Relaxed structures: P-62m TaN(10-10) on Pnma SrNbO3(100)

6 cells of TaN(10-10) on 2 of SrNbO3(100), with [0001] along [001]; the film is strained by +3.4% and −2.2% in the plane and −0.8% along its normal. The learned potential PET-MAD placed the film on the substrate, for up to three pairs of terminations. DFT then relaxed up to 6 Å on each side of the interface, with the rest of the substrate held and the rest of the film rigid, and the same atoms of each slab alone.

The strained slab of P-62m TaN(10-10) alone (54 N and 54 Ta atoms), relaxed in r2SCAN+rVV10:
108
Lattice="5.6838 0 0 0 16.1028 0 0 0 25.6" pbc="T T F"
N 1.356 3.163 7.048
N 4.198 3.163 7.048
Ta 1.357 5.074 6.97
Ta 4.199 5.074 6.97
N 1.356 8.531 7.048
N 4.198 8.531 7.048
Ta 1.357 10.442 6.97
Ta 4.199 10.442 6.97
N 1.356 13.898 7.048
N 4.198 13.898 7.048
Ta 1.357 15.809 6.97
Ta 4.199 15.809 6.97
Ta 2.777 2.559 8.415
Ta 5.619 2.559 8.415
Ta 2.777 7.926 8.415
Ta 5.619 7.926 8.415
Ta 2.777 13.294 8.415
Ta 5.619 13.294 8.415
N 1.356 0.874 8.636
N 4.198 0.874 8.636
N 1.356 6.242 8.636
N 4.198 6.242 8.636
N 1.356 11.609 8.636
N 4.198 11.609 8.636
N 1.356 3.588 9.706
N 4.198 3.588 9.706
N 1.356 8.956 9.706
N 4.198 8.956 9.706
N 1.356 14.324 9.706
N 4.198 14.324 9.706
Ta 2.777 5.212 9.912
Ta 5.619 5.212 9.912
Ta 2.777 10.58 9.912
Ta 5.619 10.58 9.912
Ta 2.777 15.947 9.912
Ta 5.619 15.947 9.912
N 1.356 0.446 11.41
N 4.198 0.446 11.41
Ta 1.356 2.52 11.422
Ta 4.198 2.52 11.422
N 1.356 5.814 11.41
N 4.198 5.814 11.41
Ta 1.356 7.887 11.422
Ta 4.198 7.887 11.422
N 1.356 11.181 11.41
N 4.198 11.181 11.41
Ta 1.356 13.255 11.422
Ta 4.198 13.255 11.422
Ta 2.777 5.225 12.907
Ta 5.619 5.225 12.907
Ta 2.777 10.593 12.907
Ta 5.619 10.593 12.907
Ta 2.777 15.961 12.907
Ta 5.619 15.961 12.907
N 1.356 3.594 13.157
N 4.198 3.594 13.157
N 1.356 8.961 13.157
N 4.198 8.961 13.157
N 1.356 14.329 13.157
N 4.198 14.329 13.157
N 1.357 0.91 14.138
N 4.199 0.91 14.138
N 1.357 6.277 14.138
N 4.199 6.277 14.138
N 1.357 11.645 14.138
N 4.199 11.645 14.138
Ta 2.777 2.531 14.393
Ta 5.619 2.531 14.393
Ta 2.777 7.899 14.393
Ta 5.619 7.899 14.393
Ta 2.777 13.266 14.393
Ta 5.619 13.266 14.393
N 1.356 3.121 15.899
N 4.198 3.121 15.899
Ta 1.357 5.196 15.863
Ta 4.199 5.196 15.863
N 1.356 8.488 15.899
N 4.198 8.488 15.899
Ta 1.357 10.563 15.863
Ta 4.199 10.563 15.863
N 1.356 13.856 15.899
N 4.198 13.856 15.899
Ta 1.357 15.931 15.863
Ta 4.199 15.931 15.863
Ta 2.78 2.483 17.381
Ta 5.622 2.483 17.381
Ta 2.78 7.85 17.381
Ta 5.622 7.85 17.381
Ta 2.78 13.218 17.381
Ta 5.622 13.218 17.381
N 1.357 0.869 17.716
N 4.199 0.869 17.716
N 1.357 6.237 17.716
N 4.199 6.237 17.716
N 1.357 11.604 17.716
N 4.199 11.604 17.716
N 1.358 3.499 18.643
N 4.2 3.499 18.643
Ta 2.775 4.987 18.636
Ta 5.616 4.987 18.636
N 1.358 8.867 18.643
N 4.2 8.867 18.643
Ta 2.775 10.354 18.636
Ta 5.616 10.354 18.636
N 1.358 14.234 18.643
N 4.2 14.234 18.643
Ta 2.775 15.722 18.636
Ta 5.616 15.722 18.636

The strained slab of P-62m TaN(10-10) alone (54 N and 54 Ta atoms), relaxed in r2SCAN+rVV10:
108
Lattice="5.6838 0 0 0 16.1028 0 0 0 25.6" pbc="T T F"
N 1.42 0.633 6.595
N 4.262 0.633 6.595
N 1.42 6.001 6.595
N 4.262 6.001 6.595
N 1.42 11.368 6.595
N 4.262 11.368 6.595
Ta 2.841 1.904 7.005
Ta 5.683 1.903 7.005
Ta 2.841 7.271 7.005
Ta 5.683 7.271 7.005
Ta 2.841 12.639 7.005
Ta 5.683 12.639 7.005
Ta 1.42 4.775 8.243
Ta 4.262 4.775 8.243
Ta 1.42 10.143 8.243
Ta 4.262 10.143 8.243
Ta 1.42 15.511 8.243
Ta 4.262 15.511 8.243
N 1.42 2.726 8.388
N 4.262 2.726 8.388
N 1.42 8.094 8.388
N 4.262 8.094 8.388
N 1.42 13.461 8.388
N 4.262 13.461 8.388
Ta 2.841 2.114 9.858
Ta 5.683 2.114 9.858
Ta 2.841 7.482 9.858
Ta 5.683 7.482 9.858
Ta 2.841 12.85 9.858
Ta 5.683 12.85 9.858
N 1.42 0.453 10.037
N 4.262 0.453 10.037
N 1.42 5.82 10.037
N 4.262 5.82 10.037
N 1.42 11.188 10.037
N 4.262 11.188 10.037
N 1.42 3.177 11.076
N 4.262 3.177 11.076
N 1.42 8.544 11.076
N 4.262 8.544 11.076
N 1.42 13.912 11.076
N 4.262 13.912 11.076
Ta 2.841 4.793 11.292
Ta 5.683 4.793 11.292
Ta 2.841 10.161 11.292
Ta 5.683 10.161 11.292
Ta 2.841 15.528 11.292
Ta 5.683 15.528 11.292
N 1.419 0.03 12.8
N 4.261 0.03 12.8
Ta 1.421 2.084 12.797
Ta 4.263 2.084 12.797
N 1.419 5.397 12.8
N 4.261 5.397 12.8
Ta 1.421 7.452 12.797
Ta 4.263 7.452 12.797
N 1.419 10.765 12.8
N 4.261 10.765 12.8
Ta 1.421 12.819 12.797
Ta 4.263 12.819 12.797
Ta 2.84 4.794 14.299
Ta 5.682 4.794 14.299
Ta 2.84 10.161 14.299
Ta 5.682 10.161 14.299
Ta 2.84 15.529 14.299
Ta 5.682 15.529 14.299
N 1.419 3.168 14.525
N 4.261 3.168 14.525
N 1.419 8.536 14.525
N 4.261 8.536 14.525
N 1.419 13.904 14.525
N 4.261 13.904 14.525
N 1.42 0.477 15.546
N 4.262 0.477 15.546
N 1.42 5.845 15.546
N 4.262 5.845 15.546
N 1.42 11.212 15.546
N 4.262 11.212 15.546
Ta 2.841 2.105 15.749
Ta 5.682 2.105 15.749
Ta 2.841 7.473 15.749
Ta 5.682 7.473 15.749
Ta 2.841 12.841 15.749
Ta 5.682 12.841 15.749
N 1.419 2.681 17.274
N 4.261 2.681 17.274
Ta 1.422 4.738 17.29
Ta 4.264 4.738 17.29
N 1.419 8.048 17.274
N 4.261 8.048 17.274
Ta 1.422 10.105 17.29
Ta 4.264 10.105 17.29
N 1.419 13.416 17.274
N 4.261 13.416 17.274
Ta 1.422 15.473 17.29
Ta 4.264 15.473 17.29
Ta 2.841 1.833 18.606
Ta 5.683 1.833 18.606
Ta 2.841 7.201 18.606
Ta 5.683 7.201 18.606
Ta 2.841 12.569 18.606
Ta 5.683 12.569 18.606
N 1.421 0.466 18.921
N 4.263 0.466 18.921
N 1.421 5.833 18.921
N 4.263 5.833 18.921
N 1.421 11.201 18.921
N 4.263 11.201 18.921

The interface (54 N, 20 Nb, 60 O, 20 Sr and 54 Ta atoms), relaxed in r2SCAN+rVV10:
208
Lattice="5.6838 0 0 0 16.1028 0 0 0 40.32" pbc="T T F"
O 4.549 4.094 6.926
O 4.548 7.982 6.926
O 4.549 12.146 6.926
O 4.548 16.034 6.926
Sr 0.08 2.014 7.754
Sr 0.08 10.065 7.754
Nb 3.015 4.044 7.939
O 2.626 6.039 7.915
Nb 3.015 8.032 7.94
Nb 3.015 12.095 7.939
O 2.626 14.091 7.915
Nb 3.015 16.083 7.94
O 2.966 2.013 8.019
Sr 0.088 6.037 7.988
O 2.966 10.065 8.019
Sr 0.088 14.089 7.988
O 1.205 0.122 9.143
O 1.206 3.905 9.143
O 1.205 8.174 9.143
O 1.206 11.957 9.143
O 3.987 4.153 9.647
O 3.985 7.921 9.649
O 3.987 12.205 9.647
O 3.985 15.972 9.649
Sr 2.817 2.01 10.69
O 0.174 6.039 10.739
Sr 2.817 10.062 10.69
O 0.174 14.091 10.739
Nb 5.682 0.005 10.761
O 5.512 2.014 10.794
Nb 5.682 4.022 10.761
Nb 5.682 8.057 10.761
O 5.512 10.065 10.794
Nb 5.682 12.073 10.761
Sr 2.819 6.035 10.887
Sr 2.819 14.086 10.887
O 1.557 0.128 12.059
O 1.557 3.897 12.059
O 1.557 8.18 12.059
O 1.557 11.949 12.059
O 4.399 4.154 12.331
O 4.399 7.923 12.331
O 4.399 12.205 12.331
O 4.399 15.975 12.331
Nb 2.842 0 13.614
Sr 0.002 2.013 13.555
O 3.021 2.013 13.632
Nb 2.842 4.026 13.614
O 2.663 6.039 13.597
Nb 2.842 8.051 13.614
Sr 0.002 10.064 13.555
O 3.021 10.064 13.632
Nb 2.842 12.077 13.614
O 2.663 14.09 13.597
Sr 5.681 6.039 13.674
Sr 5.681 14.09 13.674
O 1.285 0.128 14.897
O 1.285 3.897 14.897
O 1.285 8.18 14.897
O 1.285 11.949 14.897
O 4.153 12.208 15.104
O 4.135 4.152 15.189
O 4.139 7.923 15.175
O 4.13 15.985 15.162
Nb 0.008 0.006 16.442
Sr 2.854 1.978 16.412
O 5.511 10.067 16.387
Nb 5.641 12.077 16.432
O 0.144 14.075 16.399
O 5.535 2.006 16.474
Nb 0.03 4.029 16.482
O 0.153 6.056 16.462
Sr 2.841 6.091 16.527
Nb 0.01 8.059 16.466
Sr 2.813 10.148 16.518
Sr 2.815 13.999 16.582
O 1.6 0.033 17.65
O 1.659 3.907 17.59
O 1.646 8.185 17.644
O 4.212 12.13 17.835
O 1.394 11.959 17.87
O 4.451 15.983 18.016
O 4.546 4.128 18.096
O 4.409 8.043 18.085
Sr 5.484 10.315 18.969
Sr 5.594 13.908 19.042
O 2.995 1.971 19.13
O 2.777 6.057 19.146
O 2.786 14.018 19.098
Nb 2.931 4.057 19.198
Nb 2.9 0.003 19.258
Sr 0.139 1.883 19.325
Nb 2.797 8.017 19.384
Sr 0.038 6.301 19.474
O 3.008 10.176 19.472
Nb 2.626 12.123 19.763
O 1.085 8.677 20.191
O 1.104 4.137 20.368
O 1.13 15.759 20.391
O 1.176 10.98 21.157
Ta 2.706 9.558 21.624
N 2.709 7.498 21.723
N 2.633 13.097 21.661
N 5.452 13.223 21.729
N 5.482 7.364 21.841
Ta 5.584 9.355 21.817
Ta 2.614 15.101 21.837
N 2.578 2.011 21.948
N 5.456 2.016 21.904
Ta 2.622 3.948 21.908
Ta 5.458 3.967 21.91
Ta 5.439 15.172 21.857
Ta 1.185 12.408 23.022
Ta 4.048 12.409 23.073
Ta 1.235 6.971 23.212
Ta 4.052 6.955 23.202
Ta 4.019 1.59 23.337
Ta 1.191 1.597 23.384
N 2.666 10.718 23.382
N 5.475 10.704 23.407
N 2.623 5.323 23.478
N 5.473 5.291 23.497
N 2.61 16.068 23.607
N 5.452 16.081 23.628
N 2.607 13.348 24.415
N 5.469 13.352 24.436
N 5.477 8.042 24.46
N 2.637 8.053 24.452
N 2.614 2.675 24.581
N 5.45 2.681 24.567
Ta 1.219 9.688 24.662
Ta 4.056 9.684 24.66
Ta 1.201 4.301 24.759
Ta 4.04 4.296 24.754
Ta 1.196 14.945 24.763
Ta 4.034 14.951 24.755
N 2.623 4.91 26.241
N 5.465 4.907 26.24
Ta 2.628 6.983 26.207
Ta 5.471 6.981 26.212
N 2.629 10.255 26.198
N 5.474 10.251 26.197
Ta 2.621 12.317 26.194
Ta 5.469 12.313 26.201
N 2.618 15.581 26.241
N 5.462 15.583 26.242
Ta 2.616 1.562 26.267
Ta 5.459 1.565 26.262
Ta 1.203 4.288 27.719
Ta 4.045 4.288 27.719
Ta 1.203 9.656 27.719
Ta 4.045 9.656 27.719
Ta 1.203 15.023 27.719
Ta 4.045 15.023 27.719
N 2.623 2.656 27.969
N 5.465 2.656 27.969
N 2.623 8.024 27.969
N 5.465 8.024 27.969
N 2.623 13.391 27.969
N 5.465 13.391 27.969
N 2.624 5.34 28.95
N 5.466 5.34 28.95
N 2.624 10.708 28.95
N 5.466 10.708 28.95
N 2.624 16.075 28.95
N 5.466 16.075 28.95
Ta 1.202 1.594 29.204
Ta 4.045 1.594 29.204
Ta 1.202 6.961 29.204
Ta 4.045 6.961 29.204
Ta 1.202 12.329 29.204
Ta 4.045 12.329 29.204
N 2.624 2.183 30.711
N 5.466 2.183 30.711
Ta 2.625 4.258 30.675
Ta 5.467 4.258 30.675
N 2.624 7.551 30.711
N 5.466 7.551 30.711
Ta 2.625 9.626 30.675
Ta 5.467 9.626 30.675
N 2.624 12.918 30.711
N 5.466 12.918 30.711
Ta 2.625 14.994 30.675
Ta 5.467 14.994 30.675
Ta 1.205 1.545 32.193
Ta 4.047 1.545 32.193
Ta 1.205 6.913 32.193
Ta 4.047 6.913 32.193
Ta 1.205 12.281 32.193
Ta 4.047 12.281 32.193
N 2.624 5.299 32.528
N 5.466 5.299 32.528
N 2.624 10.667 32.528
N 5.466 10.667 32.528
N 2.624 16.034 32.528
N 5.466 16.034 32.528
Ta 1.2 4.05 33.448
Ta 4.042 4.05 33.448
Ta 1.2 9.417 33.448
Ta 4.042 9.417 33.448
Ta 1.2 14.785 33.448
Ta 4.042 14.785 33.448
N 2.626 2.562 33.455
N 5.468 2.562 33.455
N 2.626 7.929 33.455
N 5.468 7.929 33.455
N 2.626 13.297 33.455
N 5.468 13.297 33.455
